Relaxed structures from a DFT study of an adatom of Zr on free-standing monolayer 2H-MoS2

They can include metastable forms and reference structures, such as a clean host or a free molecule. Learned potentials proposed many of the starting structures, and made any amorphous part.

A slab (Mo36S72Zr, charge +2, net moment 2 μB), relaxed in r2SCAN+rVV10:
109
Lattice="19.0338 0 0 -9.5169 16.4837 0 0 0 19" pbc="T T F"
S 0.005 1.825 7.122
S 3.176 1.828 7.111
S 6.346 1.832 7.099
S 9.516 1.832 7.099
S 12.686 1.828 7.111
S 15.857 1.825 7.122
S -1.586 4.57 7.106
S 1.59 4.575 7.102
S 4.762 4.577 7.1
S 7.931 4.578 7.099
S 11.1 4.577 7.1
S 14.273 4.575 7.102
S -3.174 7.325 7.098
S 0.003 7.325 7.098
S 3.177 7.325 7.102
S 6.349 7.325 7.111
S 9.513 7.325 7.111
S 12.685 7.325 7.102
S -4.765 10.077 7.106
S -1.586 10.076 7.098
S 1.594 10.077 7.106
S 4.766 10.072 7.122
S 7.931 10.069 7.129
S 11.096 10.072 7.122
S -6.347 12.828 7.122
S -3.173 12.825 7.102
S 0.002 12.825 7.102
S 3.176 12.827 7.122
S -7.927 15.57 7.129
S -4.759 15.572 7.111
S -1.586 15.571 7.1
S 1.588 15.572 7.111
S 4.755 15.57 7.129
S 6.342 12.819 7.156
S 9.52 12.819 7.156
S 7.931 15.571 7.156
Mo 0.022 0.009 8.699
Mo 3.182 0.005 8.681
Mo 6.349 0.004 8.661
Mo 9.514 0.004 8.66
Mo 12.68 0.005 8.68
Mo 15.84 0.009 8.698
Mo -1.586 2.746 8.674
Mo 4.764 2.748 8.661
Mo 7.931 2.747 8.657
Mo 11.098 2.748 8.66
Mo 1.594 2.752 8.669
Mo 14.268 2.752 8.669
Mo 0.002 5.494 8.657
Mo 3.176 5.492 8.658
Mo 6.347 5.489 8.661
Mo 9.516 5.489 8.661
Mo 12.686 5.492 8.658
Mo 15.86 5.494 8.657
Mo -1.586 8.242 8.653
Mo 1.588 8.24 8.657
Mo 4.759 8.233 8.669
Mo 7.931 8.231 8.68
Mo 11.104 8.233 8.669
Mo 14.274 8.24 8.658
Mo -6.345 10.99 8.674
Mo -3.172 10.991 8.658
Mo 0 10.991 8.657
Mo 3.174 10.989 8.673
Mo 6.348 10.965 8.698
Mo 9.514 10.965 8.699
Mo -4.75 13.74 8.669
Mo -1.586 13.74 8.658
Mo 1.579 13.74 8.669
Mo 7.931 13.736 8.7
Mo -7.911 13.751 8.699
Mo 4.74 13.751 8.698
S 3.186 1.845 10.226
S 6.35 1.834 10.217
S 9.512 1.834 10.217
S 12.676 1.845 10.226
S 0.014 1.859 10.235
S 15.849 1.859 10.235
S -1.586 4.587 10.218
S 1.59 4.588 10.218
S 4.761 4.577 10.217
S 7.931 4.573 10.217
S 11.101 4.577 10.217
S 14.272 4.588 10.218
S -3.17 7.327 10.211
S -0.001 7.327 10.211
S 3.167 7.318 10.218
S 6.34 7.308 10.226
S 9.522 7.307 10.226
S 12.696 7.318 10.218
S 4.742 10.048 10.235
S 11.12 10.048 10.235
S -4.751 10.069 10.218
S -1.586 10.071 10.211
S 1.579 10.069 10.218
S -6.314 12.818 10.235
S -3.162 12.819 10.218
S -0.009 12.819 10.218
S 3.143 12.818 10.235
S -4.74 15.573 10.226
S -1.586 15.57 10.217
S 1.568 15.573 10.226
S 7.931 10.044 10.252
S 6.31 12.8 10.253
S 9.552 12.8 10.254
S -7.905 15.583 10.252
S 4.733 15.583 10.252
S 7.931 15.608 10.253
Zr 7.931 13.737 11.902

A slab (Mo36S72Zr, charge +2, net moment 2 μB), relaxed in r2SCAN+rVV10:
109
Lattice="19.0338 0 0 -9.5169 16.4837 0 0 0 19" pbc="T T F"
S 7.931 4.577 7.246
S 6.344 7.327 7.246
S 9.519 7.327 7.246
S 3.165 1.826 7.315
S 6.342 1.828 7.266
S 9.52 1.828 7.266
S 12.697 1.826 7.314
S 1.578 4.575 7.315
S 4.755 4.576 7.264
S 11.108 4.576 7.264
S 14.285 4.575 7.315
S -3.167 7.306 7.3
S -0.004 7.305 7.3
S 3.169 7.325 7.266
S 12.694 7.325 7.266
S -4.758 10.073 7.273
S -1.586 10.066 7.278
S 1.587 10.073 7.273
S 4.757 10.077 7.266
S 7.931 10.078 7.264
S 11.105 10.077 7.266
S -6.359 12.835 7.3
S -3.178 12.824 7.278
S 0.007 12.824 7.278
S 3.188 12.835 7.3
S 6.344 12.83 7.315
S 9.519 12.83 7.315
S -4.778 15.574 7.3
S -1.586 15.568 7.273
S 1.607 15.574 7.3
S -0.018 1.821 7.446
S 15.881 1.821 7.446
S -1.586 4.531 7.385
S -7.971 15.591 7.385
S 4.8 15.591 7.385
S 7.931 15.589 7.446
Mo 6.349 0.003 8.834
Mo 9.514 0.003 8.834
Mo 4.777 2.753 8.837
Mo 7.931 2.751 8.813
Mo 11.085 2.753 8.837
Mo 3.187 5.507 8.837
Mo 6.35 5.497 8.807
Mo 9.512 5.497 8.807
Mo 12.675 5.507 8.837
Mo -1.586 8.243 8.848
Mo 1.591 8.243 8.834
Mo 4.762 8.24 8.813
Mo 7.931 8.236 8.807
Mo 11.1 8.24 8.813
Mo 14.272 8.243 8.834
Mo -3.172 10.989 8.831
Mo 0.001 10.989 8.831
Mo 3.174 10.984 8.834
Mo 6.342 10.97 8.837
Mo 9.521 10.97 8.837
Mo 12.689 10.984 8.834
Mo -4.757 13.736 8.848
Mo -1.586 13.737 8.831
Mo 1.586 13.736 8.848
Mo 3.183 0.003 8.891
Mo 12.679 0.003 8.891
Mo 1.641 2.778 8.902
Mo 14.222 2.778 8.902
Mo 0.008 5.502 8.891
Mo 15.854 5.502 8.891
Mo 4.756 13.726 8.891
Mo 7.931 13.673 8.903
Mo 11.106 13.726 8.891
Mo -1.586 2.752 9.011
Mo -9.513 16.481 9.01
Mo 6.342 16.481 9.01
S 3.248 1.846 10.434
S 6.367 1.839 10.385
S 9.496 1.839 10.384
S 12.614 1.846 10.434
S 1.637 4.637 10.434
S 4.787 4.595 10.382
S 7.931 4.586 10.365
S 11.076 4.595 10.382
S 14.225 4.637 10.434
S 3.19 7.341 10.385
S 6.351 7.322 10.365
S 9.512 7.322 10.365
S 12.673 7.341 10.384
S -3.182 7.357 10.413
S 0.011 7.357 10.413
S 7.931 10.041 10.382
S -4.758 10.073 10.389
S -1.586 10.082 10.392
S 1.587 10.073 10.389
S 4.755 10.051 10.384
S 11.108 10.051 10.385
S 6.32 12.748 10.434
S 9.543 12.748 10.434
S -6.322 12.796 10.413
S -3.164 12.816 10.392
S -0.007 12.816 10.392
S 3.151 12.796 10.413
S -4.726 15.561 10.413
S -1.586 15.568 10.389
S 1.554 15.561 10.413
S -1.585 4.65 10.482
S -7.869 15.532 10.481
S 4.698 15.532 10.481
S 0.174 1.931 10.572
S 15.688 1.932 10.574
S 7.931 15.369 10.57
Zr 17.448 0.915 11.754

A slab (Mo36S72Zr), relaxed in r2SCAN+rVV10:
109
Lattice="19.0338 0 0 -9.5169 16.4837 0 0 0 19" pbc="T T F"
S 3.169 1.822 7.332
S 6.344 1.825 7.296
S 9.521 1.825 7.298
S 12.698 1.823 7.34
S 1.577 4.577 7.332
S 4.754 4.575 7.292
S 7.932 4.575 7.282
S 11.109 4.574 7.295
S 14.286 4.574 7.34
S -3.168 7.309 7.321
S -0.006 7.31 7.317
S 3.167 7.326 7.294
S 6.343 7.326 7.28
S 9.52 7.326 7.282
S 12.696 7.325 7.298
S -4.757 10.073 7.303
S -1.587 10.068 7.306
S 1.584 10.074 7.3
S 4.755 10.078 7.294
S 7.932 10.078 7.292
S 11.108 10.077 7.297
S -6.355 12.832 7.318
S -3.177 12.822 7.306
S 0.004 12.823 7.306
S 3.183 12.833 7.318
S 6.34 12.829 7.332
S 9.523 12.827 7.332
S -4.774 15.571 7.318
S -1.586 15.566 7.303
S 1.602 15.572 7.321
S -0.005 1.832 7.432
S -1.591 4.527 7.394
S -7.977 15.594 7.389
S 4.8 15.597 7.394
S 7.928 15.569 7.431
S 15.874 1.824 7.451
Mo 7.931 2.746 8.845
Mo 6.348 5.495 8.837
Mo 9.514 5.495 8.839
Mo 4.759 8.241 8.842
Mo 7.931 8.238 8.838
Mo 11.104 8.241 8.845
Mo 3.184 0.003 8.898
Mo 12.675 0.003 8.905
Mo 1.639 2.773 8.911
Mo 4.773 2.75 8.861
Mo 11.09 2.751 8.865
Mo 14.228 2.773 8.921
Mo 0.008 5.503 8.898
Mo 3.183 5.504 8.859
Mo 12.679 5.503 8.865
Mo 15.851 5.505 8.904
Mo -4.758 8.245 8.862
Mo -1.586 8.243 8.871
Mo 1.586 8.244 8.858
Mo -6.342 10.988 8.861
Mo -3.172 10.989 8.859
Mo -0.001 10.989 8.858
Mo 3.17 10.987 8.858
Mo 6.341 10.974 8.859
Mo 9.521 10.974 8.861
Mo -4.757 13.735 8.87
Mo -1.586 13.735 8.859
Mo 1.585 13.735 8.871
Mo 4.754 13.724 8.898
Mo 7.935 13.677 8.912
Mo 11.106 13.723 8.898
Mo -3.17 16.481 8.861
Mo -0.003 16.481 8.862
Mo 15.897 0.005 8.985
Mo 18.997 0.02 8.973
Mo 17.46 2.714 8.985
S 3.234 1.837 10.449
S 6.361 1.834 10.41
S 9.5 1.834 10.411
S 1.624 4.626 10.446
S 4.778 4.59 10.407
S 7.93 4.582 10.394
S 11.082 4.59 10.411
S 0.006 7.348 10.433
S 3.183 7.338 10.407
S 6.348 7.324 10.393
S 9.513 7.324 10.394
S 12.678 7.338 10.411
S -3.176 7.351 10.437
S 7.93 10.05 10.407
S -4.757 10.075 10.417
S -1.585 10.079 10.417
S 1.585 10.073 10.414
S 4.753 10.057 10.407
S 11.109 10.057 10.41
S -6.328 12.806 10.434
S -3.167 12.817 10.418
S -0.005 12.816 10.417
S 3.155 12.804 10.433
S 6.321 12.763 10.447
S 9.543 12.763 10.449
S -4.738 15.56 10.434
S -1.587 15.565 10.417
S 1.562 15.558 10.437
S 12.625 1.839 10.455
S -1.583 4.611 10.469
S 14.237 4.629 10.454
S 4.732 15.549 10.468
S -7.911 15.556 10.462
S 0.182 1.943 10.652
S 15.654 1.951 10.7
S 7.925 15.354 10.65
Zr 17.439 0.92 11.72

A slab (Mo36S72Zr, net moment 4 μB), relaxed in r2SCAN+rVV10:
109
Lattice="19.0338 0 0 -9.5169 16.4837 0 0 0 19" pbc="T T F"
S 6.345 1.833 7.149
S 0 7.324 7.15
S -1.586 10.072 7.148
S -3.169 12.82 7.149
S -0.001 12.82 7.149
S -1.585 15.569 7.149
S -0.001 1.827 7.164
S 3.172 1.83 7.157
S 9.518 1.833 7.15
S 12.69 1.83 7.159
S 15.862 1.826 7.165
S -1.586 4.572 7.157
S 1.585 4.578 7.152
S 4.76 4.58 7.15
S 7.931 4.581 7.151
S 11.103 4.58 7.152
S 14.277 4.577 7.153
S -3.172 7.324 7.15
S 3.172 7.326 7.152
S 6.348 7.331 7.159
S 9.514 7.331 7.159
S 12.691 7.324 7.152
S -4.759 10.073 7.154
S 1.588 10.074 7.154
S 4.758 10.074 7.164
S 7.93 10.078 7.173
S 11.105 10.071 7.163
S -6.337 12.821 7.158
S 3.17 12.822 7.159
S 6.341 12.823 7.202
S 9.531 12.817 7.191
S -7.927 15.573 7.166
S -4.759 15.57 7.154
S 1.588 15.57 7.156
S 4.752 15.574 7.168
S 7.93 15.55 7.216
Mo 0.021 0.014 8.734
Mo 3.18 0.003 8.719
Mo 6.348 0.002 8.706
Mo 9.515 0.002 8.707
Mo 12.681 0.004 8.723
Mo 15.835 0.008 8.731
Mo -1.586 2.747 8.722
Mo 7.931 2.748 8.705
Mo 1.588 2.752 8.713
Mo 4.761 2.75 8.707
Mo 11.101 2.75 8.709
Mo 14.274 2.753 8.714
Mo -3.172 5.495 8.709
Mo 0 5.496 8.708
Mo 3.172 5.494 8.706
Mo 6.345 5.494 8.708
Mo 9.517 5.494 8.709
Mo 12.691 5.494 8.708
Mo -4.755 8.24 8.708
Mo -1.586 8.241 8.705
Mo 1.583 8.241 8.707
Mo 4.754 8.237 8.714
Mo 7.932 8.242 8.724
Mo 11.11 8.235 8.714
Mo -6.338 10.987 8.716
Mo -3.169 10.988 8.706
Mo -0.002 10.988 8.706
Mo 3.168 10.987 8.718
Mo 6.332 10.971 8.739
Mo 9.526 10.97 8.733
Mo -4.747 13.735 8.709
Mo -1.585 13.736 8.705
Mo 1.577 13.735 8.71
Mo 7.943 13.704 8.727
Mo -7.902 13.752 8.721
Mo 4.732 13.755 8.722
S 3.18 1.839 10.268
S 6.347 1.833 10.261
S 9.515 1.833 10.262
S 12.683 1.841 10.27
S 15.852 1.849 10.28
S 0.011 1.852 10.281
S -1.586 4.585 10.268
S 1.587 4.585 10.265
S 4.759 4.58 10.263
S 7.931 4.577 10.263
S 11.103 4.58 10.264
S 14.276 4.584 10.267
S -3.17 7.326 10.264
S -0.002 7.326 10.263
S 3.165 7.321 10.265
S 6.341 7.319 10.27
S 9.522 7.319 10.271
S 12.697 7.32 10.266
S -4.75 10.07 10.265
S -1.586 10.071 10.262
S 1.578 10.07 10.265
S 4.737 10.052 10.28
S 7.931 10.065 10.288
S 11.122 10.053 10.276
S -6.318 12.82 10.272
S -3.163 12.818 10.264
S -0.007 12.818 10.264
S 3.148 12.821 10.274
S 9.579 12.789 10.326
S -7.913 15.577 10.286
S -4.746 15.568 10.267
S -1.586 15.568 10.261
S 1.573 15.568 10.268
S 4.739 15.577 10.291
S 6.261 12.769 10.382
S 7.94 15.657 10.411
Zr 7.938 13.696 11.852

A slab (Mo36S72Zr, net moment 2 μB), relaxed in r2SCAN+rVV10:
109
Lattice="19.0338 0 0 -9.5169 16.4837 0 0 0 19" pbc="T T F"
S 3.167 1.821 7.329
S 6.345 1.82 7.289
S 9.526 1.82 7.294
S 12.711 1.821 7.348
S 1.575 4.582 7.327
S 4.756 4.575 7.278
S 7.937 4.572 7.269
S 11.117 4.571 7.291
S 14.294 4.565 7.347
S -3.166 7.305 7.331
S -0.01 7.308 7.324
S 3.163 7.331 7.283
S 6.344 7.328 7.265
S 9.526 7.326 7.27
S 12.704 7.324 7.296
S -4.757 10.076 7.308
S -1.589 10.068 7.312
S 1.58 10.077 7.3
S 4.751 10.081 7.285
S 7.933 10.079 7.282
S 11.112 10.08 7.294
S -6.364 12.84 7.33
S -3.182 12.825 7.315
S 0.003 12.825 7.312
S 3.185 12.838 7.327
S 6.342 12.834 7.336
S 9.52 12.832 7.338
S -4.786 15.572 7.327
S -1.588 15.563 7.306
S 1.608 15.571 7.331
S -0.007 1.835 7.447
S -1.587 4.517 7.417
S -8.002 15.604 7.424
S 4.81 15.596 7.421
S 15.894 1.807 7.489
S 7.925 15.584 7.467
Mo 7.934 2.746 8.835
Mo 3.188 5.509 8.848
Mo 6.351 5.496 8.822
Mo 9.517 5.494 8.828
Mo 4.76 8.242 8.829
Mo 7.933 8.236 8.824
Mo 11.105 8.239 8.838
Mo 3.179 0.012 8.909
Mo 12.677 0.001 8.921
Mo 11.092 2.749 8.863
Mo 1.644 2.785 8.907
Mo 4.777 2.754 8.851
Mo 14.233 2.773 8.936
Mo 0.013 5.503 8.91
Mo 12.682 5.503 8.864
Mo 15.854 5.502 8.919
Mo -4.757 8.245 8.866
Mo -1.586 8.243 8.878
Mo 1.587 8.245 8.856
Mo -6.343 10.99 8.866
Mo -3.174 10.99 8.866
Mo -0.002 10.99 8.862
Mo 3.169 10.986 8.857
Mo 6.34 10.969 8.852
Mo 9.52 10.969 8.858
Mo -4.763 13.739 8.88
Mo -1.589 13.736 8.865
Mo 1.584 13.734 8.879
Mo 4.755 13.721 8.916
Mo 7.931 13.671 8.92
Mo 11.095 13.72 8.915
Mo -3.174 16.482 8.861
Mo -0.004 16.481 8.864
Mo 18.967 0.056 9.009
Mo -1.552 2.718 9.03
Mo 6.37 16.47 9.044
S 6.363 1.84 10.403
S 9.498 1.837 10.408
S 3.244 1.854 10.446
S 1.643 4.636 10.446
S 4.785 4.595 10.395
S 7.931 4.584 10.381
S 11.079 4.592 10.406
S 3.19 7.339 10.399
S 6.35 7.322 10.378
S 9.512 7.322 10.383
S 12.675 7.338 10.41
S -3.177 7.354 10.445
S 0.012 7.352 10.437
S 7.929 10.041 10.399
S -4.759 10.075 10.422
S -1.586 10.081 10.424
S 1.587 10.072 10.414
S 4.755 10.051 10.4
S 11.106 10.052 10.408
S -6.332 12.806 10.445
S -3.17 12.82 10.425
S -0.008 12.816 10.424
S 3.153 12.795 10.44
S -4.742 15.567 10.441
S -1.591 15.568 10.419
S 1.555 15.558 10.445
S 12.621 1.844 10.462
S -1.579 4.624 10.494
S 14.231 4.631 10.462
S 6.323 12.742 10.452
S 9.535 12.746 10.455
S 4.71 15.535 10.504
S -7.926 15.568 10.477
S 15.663 1.939 10.708
S 0.221 1.991 10.692
S 7.884 15.285 10.725
Zr 17.485 0.893 11.735

A slab (Mo36S72Zr, charge +1, net moment 3 μB), relaxed in r2SCAN+rVV10:
109
Lattice="19.0338 0 0 -9.5169 16.4837 0 0 0 19" pbc="T T F"
S 0.002 1.832 7.138
S 3.177 1.833 7.128
S 6.35 1.835 7.124
S 9.521 1.834 7.13
S 12.69 1.828 7.143
S -1.589 4.571 7.134
S 1.588 4.579 7.126
S 4.764 4.582 7.126
S 7.934 4.582 7.131
S 11.103 4.579 7.135
S 14.273 4.576 7.136
S -3.176 7.323 7.129
S -0.001 7.324 7.126
S 3.175 7.326 7.129
S 6.351 7.33 7.141
S 9.514 7.329 7.144
S 12.686 7.325 7.136
S -4.765 10.074 7.134
S -1.588 10.072 7.125
S 1.589 10.074 7.132
S 4.762 10.074 7.148
S -6.341 12.821 7.136
S -3.17 12.821 7.125
S 0.001 12.822 7.127
S 3.174 12.823 7.146
S -7.924 15.572 7.134
S -4.754 15.572 7.128
S -1.582 15.571 7.125
S 1.592 15.571 7.139
S 15.857 1.823 7.151
S 7.929 10.073 7.163
S 11.095 10.072 7.151
S 6.343 12.82 7.189
S 9.518 12.818 7.175
S 4.756 15.568 7.16
S 7.928 15.567 7.177
Mo 0.028 0.01 8.702
Mo 3.183 0.005 8.691
Mo 6.35 0.004 8.681
Mo 9.516 0.003 8.687
Mo 12.683 0.003 8.709
Mo 15.841 0.004 8.722
Mo -1.585 2.745 8.698
Mo 4.765 2.75 8.682
Mo 7.933 2.749 8.685
Mo 11.101 2.749 8.693
Mo 1.593 2.752 8.687
Mo 14.272 2.752 8.7
Mo -3.173 5.494 8.689
Mo 0.001 5.493 8.684
Mo 3.174 5.493 8.683
Mo 6.346 5.493 8.689
Mo 9.517 5.493 8.693
Mo 12.689 5.494 8.692
Mo -4.759 8.24 8.689
Mo -1.587 8.24 8.682
Mo 1.584 8.239 8.684
Mo 4.755 8.234 8.695
Mo 7.931 8.236 8.712
Mo 11.106 8.236 8.7
Mo -6.344 10.99 8.698
Mo -3.172 10.99 8.683
Mo -0.003 10.988 8.683
Mo 3.167 10.986 8.701
Mo 6.334 10.969 8.728
Mo 9.513 10.971 8.724
Mo -4.749 13.74 8.686
Mo -1.586 13.738 8.681
Mo 1.578 13.737 8.693
Mo 4.734 13.739 8.724
Mo 7.929 13.731 8.714
Mo -7.905 13.755 8.7
S 3.184 1.841 10.242
S 6.348 1.833 10.239
S 9.513 1.833 10.245
S -1.584 4.583 10.246
S 1.59 4.584 10.241
S 4.759 4.577 10.241
S 7.93 4.574 10.245
S 11.103 4.578 10.249
S -3.17 7.327 10.243
S -0.002 7.325 10.239
S 3.164 7.318 10.243
S -4.752 10.072 10.245
S -1.588 10.071 10.239
S 1.574 10.067 10.245
S -3.165 12.821 10.24
S -0.01 12.818 10.242
S -4.744 15.573 10.241
S -1.587 15.569 10.239
S 0.016 1.849 10.252
S 12.681 1.842 10.257
S 15.854 1.85 10.261
S 14.275 4.586 10.251
S 6.338 7.313 10.254
S 9.523 7.314 10.258
S 12.696 7.321 10.251
S 4.733 10.046 10.264
S 7.927 10.055 10.28
S 11.118 10.057 10.262
S -6.319 12.825 10.251
S 3.136 12.813 10.263
S 9.56 12.821 10.279
S -7.906 15.581 10.258
S 1.571 15.569 10.252
S 4.738 15.574 10.278
S 7.951 15.597 10.278
S 6.23 12.757 10.382
Zr 7.92 13.719 11.876

A slab (Mo36S72Zr, charge +1, net moment 1 μB), relaxed in r2SCAN+rVV10:
109
Lattice="19.0338 0 0 -9.5169 16.4837 0 0 0 19" pbc="T T F"
S 0.004 1.827 7.147
S 3.178 1.835 7.139
S 6.349 1.837 7.133
S 9.519 1.836 7.137
S 12.688 1.829 7.149
S -1.588 4.568 7.144
S 1.588 4.577 7.137
S 4.763 4.584 7.137
S 7.933 4.585 7.14
S 11.101 4.581 7.142
S 14.273 4.574 7.143
S -3.175 7.321 7.137
S -0.001 7.321 7.135
S 3.174 7.326 7.14
S 12.686 7.324 7.143
S -4.763 10.073 7.14
S -1.588 10.07 7.133
S 1.588 10.073 7.141
S -6.337 12.822 7.142
S -3.17 12.821 7.132
S -0.001 12.82 7.134
S -7.921 15.575 7.145
S -4.753 15.573 7.136
S -1.583 15.572 7.132
S 1.589 15.571 7.144
S 15.857 1.82 7.157
S 6.35 7.334 7.153
S 9.511 7.334 7.154
S 4.759 10.074 7.16
S 7.928 10.08 7.176
S 11.097 10.073 7.158
S 3.168 12.821 7.152
S 6.327 12.815 7.186
S 9.531 12.82 7.175
S 4.754 15.568 7.164
S 7.931 15.557 7.185
Mo 0.033 0.007 8.711
Mo 3.187 0.007 8.701
Mo 6.351 0.005 8.689
Mo 9.514 0.004 8.694
Mo 12.68 0.003 8.714
Mo 15.838 0.002 8.728
Mo 14.272 2.749 8.707
Mo 17.449 2.74 8.707
Mo 1.592 2.75 8.698
Mo 4.765 2.752 8.692
Mo 7.932 2.751 8.693
Mo 11.1 2.75 8.699
Mo 0 5.491 8.694
Mo 3.173 5.493 8.694
Mo 6.346 5.496 8.7
Mo 9.516 5.495 8.702
Mo 12.688 5.493 8.699
Mo 15.86 5.491 8.696
Mo -4.758 8.239 8.695
Mo -1.588 8.239 8.69
Mo 1.582 8.238 8.694
Mo 4.752 8.235 8.707
Mo 7.93 8.242 8.723
Mo 11.107 8.237 8.708
Mo -6.341 10.99 8.704
Mo -3.171 10.989 8.69
Mo -0.004 10.987 8.691
Mo 3.164 10.986 8.71
Mo 6.326 10.977 8.744
Mo 9.524 10.979 8.735
Mo -4.747 13.739 8.693
Mo -1.586 13.738 8.688
Mo 1.574 13.737 8.7
Mo 4.727 13.741 8.73
Mo 7.927 13.7 8.7
Mo -7.898 13.755 8.707
S 6.349 1.834 10.248
S -3.171 7.325 10.25
S -0.004 7.323 10.248
S -1.589 10.07 10.246
S -3.164 12.82 10.247
S -0.013 12.818 10.249
S -1.587 15.569 10.246
S 0.014 1.844 10.262
S 3.185 1.842 10.253
S 9.513 1.834 10.252
S 12.679 1.841 10.262
S 15.854 1.846 10.269
S -1.585 4.58 10.254
S 1.588 4.582 10.252
S 4.759 4.579 10.251
S 7.93 4.576 10.255
S 11.102 4.579 10.256
S 14.274 4.584 10.257
S 3.162 7.317 10.255
S 6.338 7.316 10.266
S 9.523 7.317 10.267
S 12.698 7.32 10.258
S 4.728 10.046 10.276
S -4.75 10.071 10.252
S 1.571 10.067 10.254
S 7.93 10.064 10.287
S 11.124 10.056 10.27
S -6.314 12.823 10.26
S 3.131 12.815 10.271
S 9.582 12.811 10.307
S -7.9 15.581 10.267
S -4.741 15.573 10.25
S 1.568 15.57 10.259
S 4.734 15.576 10.281
S 7.943 15.572 10.271
S 6.221 12.765 10.38
Zr 7.906 13.674 11.868

A slab (Mo36S72Zr, charge +1, net moment 3 μB), relaxed in r2SCAN+rVV10:
109
Lattice="19.0338 0 0 -9.5169 16.4837 0 0 0 19" pbc="T T F"
S 7.932 4.574 7.242
S 6.341 7.328 7.242
S 9.522 7.328 7.243
S 3.163 1.821 7.317
S 6.342 1.821 7.267
S 9.521 1.821 7.267
S 12.7 1.821 7.317
S 1.573 4.575 7.317
S 4.753 4.575 7.261
S 11.111 4.575 7.261
S 14.291 4.575 7.317
S -3.163 7.302 7.311
S -0.007 7.302 7.311
S 3.163 7.328 7.267
S 12.7 7.328 7.267
S -4.754 10.075 7.283
S -1.585 10.065 7.292
S 1.584 10.075 7.283
S 4.752 10.081 7.267
S 7.932 10.081 7.261
S 11.111 10.081 7.267
S -6.36 12.84 7.311
S -3.178 12.824 7.292
S 0.008 12.824 7.292
S 3.19 12.84 7.311
S 6.341 12.835 7.317
S 9.522 12.835 7.317
S -4.782 15.573 7.311
S -1.585 15.564 7.283
S 1.612 15.573 7.311
S -1.585 4.516 7.41
S -7.984 15.599 7.41
S 4.813 15.599 7.41
S -0.027 1.815 7.469
S 15.89 1.815 7.468
S 7.932 15.6 7.468
Mo 6.348 0.001 8.841
Mo 9.515 0.001 8.841
Mo 7.932 2.749 8.811
Mo 4.778 2.753 8.835
Mo 11.085 2.753 8.835
Mo 3.188 5.507 8.835
Mo 6.35 5.497 8.8
Mo 9.513 5.497 8.8
Mo 12.675 5.508 8.835
Mo -4.76 8.244 8.841
Mo 1.589 8.244 8.841
Mo 4.761 8.241 8.811
Mo 7.932 8.236 8.8
Mo 11.102 8.241 8.811
Mo -6.343 10.986 8.841
Mo -3.172 10.989 8.844
Mo 0.001 10.989 8.844
Mo 3.173 10.986 8.841
Mo 6.341 10.97 8.835
Mo 9.522 10.97 8.835
Mo -1.585 13.737 8.844
Mo 3.183 0.006 8.903
Mo 12.68 0.006 8.902
Mo 1.643 2.78 8.899
Mo 14.22 2.78 8.899
Mo 0.012 5.5 8.903
Mo 15.852 5.5 8.903
Mo -1.585 8.242 8.86
Mo -4.758 13.736 8.86
Mo 1.587 13.736 8.86
Mo 4.76 13.724 8.902
Mo 7.931 13.671 8.899
Mo 11.103 13.724 8.903
Mo 15.874 0.007 9.04
Mo 19.023 0.006 9.04
Mo 17.448 2.733 9.04
S 6.367 1.842 10.384
S 9.496 1.842 10.384
S 3.25 1.855 10.436
S 12.613 1.855 10.436
S 1.646 4.634 10.436
S 4.789 4.596 10.377
S 7.932 4.587 10.358
S 11.074 4.596 10.377
S 14.217 4.634 10.436
S 3.193 7.339 10.384
S 6.352 7.322 10.358
S 9.511 7.322 10.358
S 12.67 7.339 10.384
S -3.183 7.355 10.424
S 0.013 7.355 10.424
S 4.758 10.05 10.384
S 7.932 10.039 10.377
S 11.106 10.05 10.384
S -4.759 10.072 10.398
S -1.585 10.081 10.405
S 1.589 10.072 10.398
S 6.327 12.742 10.436
S 9.536 12.742 10.436
S -6.325 12.796 10.424
S -3.165 12.817 10.405
S -0.006 12.817 10.405
S 3.154 12.796 10.424
S -4.727 15.564 10.424
S -1.585 15.57 10.398
S 1.556 15.564 10.424
S -1.585 4.642 10.496
S -7.875 15.536 10.496
S 4.704 15.536 10.496
S 0.208 1.951 10.638
S 15.655 1.951 10.639
S 7.932 15.328 10.638
Zr 17.449 0.915 11.758
